Relaxed structures: P-6m2 WC(11-20) on Pbcn W2C(010)

5 cells of WC(11-20) on 3 of W2C(010), with [1-100] along [001]; the film is strained by +3.2% and −0.4% in the plane and −0.8% along its normal. The learned potential PET-MAD placed the film on the substrate, for up to three pairs of terminations. DFT then relaxed up to 6 Å on each side of the interface, with the rest of the substrate held and the rest of the film rigid, and the same atoms of each slab alone.

The interface (64 C and 88 W atoms), relaxed in r2SCAN+rVV10:
152
Lattice="0 5.1941 0 -14.1144 0 0 0 0 35.84" pbc="T T F"
C -11.767 3.896 6.725
C -7.062 3.896 6.725
C -2.357 3.896 6.725
W -10.771 0.396 7.011
W -6.066 0.396 7.011
W -1.361 0.396 7.011
W -12.745 2.192 7.015
W -8.04 2.192 7.015
W -3.335 2.192 7.015
C -9.411 1.294 8.352
C -4.706 1.294 8.352
C -0.001 1.294 8.352
W -10.602 3.009 8.359
W -5.897 3.009 8.359
W -1.192 3.009 8.359
W -12.921 4.775 8.36
W -8.216 4.775 8.36
W -3.511 4.775 8.36
W -10.614 0.425 9.881
W -5.91 0.425 9.881
W -1.205 0.425 9.881
W -12.911 2.167 9.879
W -8.207 2.167 9.879
W -3.502 2.167 9.879
C -9.41 3.893 9.868
C -4.705 3.893 9.868
C 0 3.893 9.868
C -11.762 1.299 11.418
C -7.057 1.299 11.418
C -2.352 1.299 11.418
W -10.549 3.02 11.392
W -5.844 3.02 11.392
W -1.139 3.02 11.392
W -12.976 4.77 11.394
W -8.271 4.77 11.394
W -3.566 4.77 11.394
W -10.565 0.442 12.932
W -5.873 0.404 12.88
W -1.145 0.431 12.911
W -12.945 2.183 12.916
W -8.259 2.16 12.934
W -3.566 2.185 12.879
C -11.724 3.892 12.88
C -7.078 3.893 12.886
C -2.331 3.892 12.867
C -14.106 1.309 14.425
C -4.74 1.305 14.389
W -1.192 3.033 14.437
W -12.907 4.763 14.38
W -3.518 4.782 14.352
C -9.406 1.292 14.476
W -10.583 3.03 14.461
W -5.946 2.998 14.452
W -8.222 4.747 14.487
W -3.471 2.212 15.787
W -1.13 0.437 15.946
C -4.757 3.845 15.905
W -10.626 0.465 15.982
W -5.8 0.486 16.015
W -8.146 2.09 15.98
W -12.933 2.166 15.957
C -9.455 3.842 16.022
C -0.062 3.859 15.977
W -12.728 4.683 17.201
W -3.446 4.814 17.176
W -8.033 4.577 17.331
C -2.456 1.431 17.377
C -6.899 1.286 17.606
C -11.87 1.461 17.606
W -1.181 3.011 17.64
W -5.874 3.14 17.57
W -10.639 3.196 17.682
W -5.213 0.731 19.114
C -9.339 4.309 19.112
W -10.742 0.755 19.199
W -13.575 0.853 19.216
C -12.109 4.245 19.181
C -6.578 4.329 19.218
C -3.725 4.336 19.182
W -2.218 0.777 19.285
W -7.994 0.89 19.35
C -0.854 4.338 19.251
C -3.733 1.643 20.541
C -12.172 1.661 20.61
W -13.59 3.414 20.577
W -10.756 3.392 20.585
W -7.952 3.447 20.619
W -5.132 3.397 20.557
W -2.298 3.405 20.569
C -9.389 1.727 20.666
C -6.536 1.713 20.657
C -0.869 1.704 20.682
W -5.124 0.805 22.041
C -12.181 4.265 22.036
C -3.718 4.265 22.022
C -0.891 4.275 22.047
W -13.589 0.806 22.066
W -10.773 0.807 22.069
W -7.946 0.817 22.098
W -2.306 0.8 22.076
C -9.36 4.287 22.056
C -6.528 4.284 22.051
C -12.18 1.682 23.504
C -9.365 1.687 23.513
C -6.527 1.688 23.508
C -3.718 1.682 23.495
C -0.891 1.679 23.509
W -13.594 3.402 23.486
W -10.772 3.403 23.491
W -7.946 3.409 23.497
W -5.123 3.402 23.481
W -2.304 3.404 23.483
W -13.592 0.803 24.942
W -10.769 0.803 24.942
W -7.946 0.803 24.942
W -5.123 0.803 24.942
W -2.301 0.803 24.942
C -12.184 4.271 24.939
C -9.361 4.271 24.939
C -6.538 4.271 24.939
C -3.715 4.271 24.939
C -0.892 4.271 24.939
C -12.183 1.675 26.374
C -9.36 1.675 26.374
C -6.537 1.675 26.374
C -3.715 1.675 26.374
C -0.892 1.675 26.374
W -13.593 3.416 26.373
W -10.77 3.416 26.373
W -7.947 3.416 26.373
W -5.125 3.416 26.373
W -2.302 3.416 26.373
C -12.182 4.29 27.835
C -9.36 4.29 27.835
C -6.537 4.29 27.835
C -3.714 4.29 27.835
C -0.891 4.29 27.835
W -13.592 0.809 27.867
W -10.769 0.809 27.867
W -7.946 0.809 27.867
W -5.124 0.809 27.867
W -2.301 0.809 27.867
C -12.181 1.809 29.118
C -9.358 1.809 29.118
C -6.535 1.809 29.118
C -3.712 1.809 29.118
C -0.889 1.809 29.118
W -13.594 3.28 29.126
W -10.771 3.28 29.126
W -7.948 3.28 29.126
W -5.125 3.28 29.126
W -2.302 3.28 29.126

The strained slab of P-6m2 WC(11-20) alone (40 C and 40 W atoms), relaxed in r2SCAN+rVV10:
80
Lattice="0 5.1941 0 -14.1144 0 0 0 0 23.04" pbc="T T F"
W -13.605 0.676 6.593
W -10.782 0.676 6.593
W -7.959 0.676 6.593
W -5.136 0.676 6.593
W -2.313 0.676 6.593
C -12.194 4.393 6.644
C -9.371 4.393 6.644
C -6.548 4.393 6.644
C -3.725 4.393 6.644
C -0.902 4.393 6.644
C -12.193 1.686 7.904
C -9.37 1.686 7.904
C -6.548 1.686 7.904
C -3.725 1.686 7.904
C -0.902 1.686 7.904
W -13.605 3.391 7.912
W -10.782 3.391 7.912
W -7.959 3.391 7.912
W -5.136 3.391 7.912
W -2.313 3.391 7.912
W -13.605 0.793 9.364
W -10.782 0.793 9.364
W -7.959 0.793 9.364
W -5.136 0.793 9.364
W -2.313 0.793 9.364
C -12.194 4.26 9.367
C -9.371 4.26 9.367
C -6.548 4.26 9.367
C -3.725 4.26 9.367
C -0.902 4.26 9.367
C -12.193 1.664 10.811
C -9.37 1.664 10.811
C -6.548 1.664 10.811
C -3.725 1.664 10.811
C -0.902 1.664 10.811
W -13.605 3.382 10.799
W -10.782 3.382 10.799
W -7.959 3.382 10.799
W -5.136 3.382 10.799
W -2.314 3.382 10.799
W -13.604 0.787 12.25
W -10.781 0.787 12.25
W -7.958 0.787 12.25
W -5.135 0.787 12.25
W -2.312 0.787 12.25
C -12.195 4.254 12.246
C -9.373 4.254 12.246
C -6.55 4.254 12.246
C -3.727 4.254 12.246
C -0.904 4.254 12.246
C -12.195 1.658 13.682
C -9.372 1.658 13.682
C -6.549 1.658 13.682
C -3.726 1.658 13.682
C -0.903 1.658 13.682
W -13.605 3.399 13.68
W -10.782 3.399 13.68
W -7.959 3.399 13.68
W -5.136 3.399 13.68
W -2.313 3.399 13.68
C -12.194 4.274 15.142
C -9.371 4.274 15.142
C -6.548 4.274 15.142
C -3.725 4.274 15.142
C -0.902 4.274 15.142
W -13.604 0.793 15.175
W -10.781 0.793 15.175
W -7.958 0.793 15.175
W -5.135 0.793 15.175
W -2.312 0.793 15.175
C -12.193 1.792 16.426
C -9.37 1.792 16.426
C -6.547 1.792 16.426
C -3.724 1.792 16.426
C -0.901 1.792 16.426
W -13.605 3.264 16.434
W -10.783 3.264 16.434
W -7.96 3.264 16.434
W -5.137 3.264 16.434
W -2.314 3.264 16.434

The interface (64 C and 88 W atoms), relaxed in r2SCAN+rVV10:
152
Lattice="0 5.1941 0 -14.1144 0 0 0 0 35.84" pbc="T T F"
C -11.766 1.294 6.746
C -7.061 1.294 6.746
C -2.356 1.294 6.746
W -10.509 2.858 7.087
W -5.804 2.858 7.087
W -1.1 2.858 7.087
W -13.016 4.918 7.089
W -8.311 4.918 7.089
W -3.607 4.918 7.089
W -10.494 0.4 8.31
W -5.789 0.4 8.31
W -1.085 0.4 8.31
W -13.027 2.187 8.311
W -8.322 2.187 8.311
W -3.617 2.187 8.311
C -11.76 3.89 8.319
C -7.056 3.89 8.319
C -2.351 3.89 8.319
C -9.409 1.295 9.9
C -4.705 1.295 9.9
C 0 1.295 9.9
W -10.627 3.035 9.905
W -5.922 3.035 9.905
W -1.218 3.035 9.905
W -12.899 4.747 9.902
W -8.194 4.747 9.902
W -3.489 4.747 9.902
W -10.626 0.425 11.38
W -5.921 0.425 11.38
W -1.216 0.425 11.38
W -12.9 2.166 11.38
W -8.195 2.166 11.38
W -3.49 2.166 11.38
C -9.409 3.893 11.376
C -4.705 3.893 11.376
C 0 3.893 11.376
C -11.784 1.292 12.938
C -7.033 1.301 12.924
C -2.326 1.301 12.942
W -10.562 3.013 12.919
W -5.824 3.017 12.922
W -1.142 3.04 12.95
W -8.272 4.781 12.913
W -3.559 4.788 12.938
W -12.997 4.768 12.965
W -8.3 2.203 14.306
W -10.547 0.4 14.37
W -5.819 0.436 14.418
W -3.581 2.191 14.357
C -11.748 3.89 14.419
C -7.019 3.892 14.372
C -2.346 3.919 14.444
W -1.121 0.445 14.457
W -12.96 2.159 14.468
C -9.489 1.293 15.915
W -8.19 4.814 15.853
C -4.753 1.3 15.97
C -0.055 1.321 16.008
W -10.595 3.072 15.99
W -5.901 3.063 15.953
W -1.157 3.133 15.997
W -12.931 4.689 16.011
W -3.525 4.756 16.015
W -8.111 2.17 17.124
W -3.376 2.201 17.191
W -12.64 1.767 17.389
C -9.154 3.95 17.383
W -10.465 0.403 17.539
C -4.824 3.889 17.533
W -5.876 0.57 17.62
W -1.209 0.67 17.638
C -14.033 4.027 17.591
C -13.873 1.719 19.123
C -2.516 1.748 19.139
C -11.086 1.814 19.138
W -6.665 3.421 19.131
W -1.149 3.404 19.14
C -8.159 1.81 19.178
C -5.353 1.758 19.233
W -9.656 3.414 19.226
W -12.427 3.561 19.166
W -3.904 3.451 19.339
W -12.427 0.898 20.544
W -9.609 0.858 20.512
C -8.169 4.299 20.517
W -6.774 0.85 20.556
W -1.132 0.849 20.551
W -3.95 0.867 20.59
C -13.841 4.322 20.577
C -5.362 4.345 20.644
C -11.035 4.367 20.606
C -2.504 4.361 20.621
C -13.828 1.727 22.004
C -11.008 1.738 21.999
C -8.193 1.72 21.991
C -5.367 1.727 22.028
C -2.535 1.729 22.023
W -6.777 3.449 22.021
W -12.422 3.465 22.023
W -9.596 3.452 22.028
W -1.122 3.451 22.031
W -3.95 3.449 22.076
W -12.418 0.86 23.45
W -9.598 0.857 23.444
W -6.778 0.854 23.452
W -3.951 0.854 23.465
W -1.124 0.854 23.457
C -13.829 4.33 23.468
C -11.007 4.331 23.468
C -8.187 4.327 23.461
C -5.37 4.33 23.479
C -2.528 4.331 23.48
C -13.832 1.722 24.904
C -11.009 1.722 24.904
C -8.187 1.722 24.904
C -5.364 1.722 24.904
C -2.541 1.722 24.904
W -12.418 3.449 24.908
W -9.595 3.449 24.908
W -6.772 3.449 24.908
W -3.949 3.449 24.908
W -1.126 3.449 24.908
W -12.419 0.867 26.338
W -9.596 0.867 26.338
W -6.773 0.867 26.338
W -3.95 0.867 26.338
W -1.127 0.867 26.338
C -13.832 4.32 26.34
C -11.009 4.32 26.34
C -8.186 4.32 26.34
C -5.363 4.32 26.34
C -2.54 4.32 26.34
C -13.831 1.741 27.8
C -11.008 1.741 27.8
C -8.185 1.741 27.8
C -5.362 1.741 27.8
C -2.539 1.741 27.8
W -12.418 3.455 27.833
W -9.595 3.455 27.833
W -6.772 3.455 27.833
W -3.949 3.455 27.833
W -1.126 3.455 27.833
W -12.419 0.731 29.092
W -9.597 0.731 29.092
W -6.774 0.731 29.092
W -3.951 0.731 29.092
W -1.128 0.731 29.092
C -13.829 4.454 29.084
C -11.007 4.454 29.084
C -8.184 4.454 29.084
C -5.361 4.454 29.084
C -2.538 4.454 29.084
